Relaxed crystal structures

BiCuS (P1), relaxed in r2SCAN:
{"group": "P1", "cell": {"a": 4.073, "b": 5.818, "c": 6.306, "alpha": 82.97, "beta": 90.94, "gamma": 75.44}, "sites": [["Bi", "1a", 0, 0, 0], ["Bi", "1a", 0.4643, 0.0739, 0.6378], ["Cu", "1a", 0.3415, 0.5034, 0.2399], ["Cu", "1a", 0.8415, 0.5571, 0.7439], ["S", "1a", 0.3313, 0.5657, 0.5884], ["S", "1a", 0.86, 0.4411, 0.1035]]}

MgCuBi (F-43m), relaxed in PBEsol:
{"group": "F-43m", "cell": {"a": 6.337}, "sites": [["Mg", "4a", 0, 0, 0], ["Cu", "4c", 0.25, 0.25, 0.25], ["Bi", "4b", 0.5, 0.5, 0.5]]}

Pr4Cu3Bi8 (P-4m2), relaxed in r2SCAN:
{"group": "P-4m2", "cell": {"a": 4.559, "c": 19.979}, "sites": [["Pr", "2g", 0, 0.5, 0.1213], ["Pr", "2g", 0, 0.5, 0.6139], ["Cu", "1a", 0, 0, 0], ["Cu", "1b", 0.5, 0.5, 0], ["Cu", "1c", 0.5, 0.5, 0.5], ["Bi", "2e", 0, 0, 0.2522], ["Bi", "2f", 0.5, 0.5, 0.2535], ["Bi", "2g", 0, 0.5, 0.4309], ["Bi", "2g", 0, 0.5, 0.9234]]}

Pr4Cu3Bi8 (P-42m), relaxed in r2SCAN:
{"group": "P-42m", "cell": {"a": 6.472, "c": 9.922}, "sites": [["Pr", "4n", 0.2531, 0.2531, 0.2348], ["Cu", "1d", 0.5, 0.5, 0], ["Cu", "2e", 0.5, 0, 0], ["Bi", "4n", 0.246, 0.246, 0.8557], ["Bi", "1c", 0, 0, 0.5], ["Bi", "1b", 0.5, 0.5, 0.5], ["Bi", "2f", 0.5, 0, 0.5]]}

AgBiOTe (P4/nmm), relaxed in r2SCAN:
{"group": "P4/nmm", "origin": 2, "cell": {"a": 4.094, "c": 10.139}, "sites": [["Bi", "2c", 0.25, 0.25, 0.3823], ["Ag", "2a", 0.75, 0.25, 0], ["O", "2b", 0.75, 0.25, 0.5], ["Te", "2c", 0.25, 0.25, 0.7968]]}
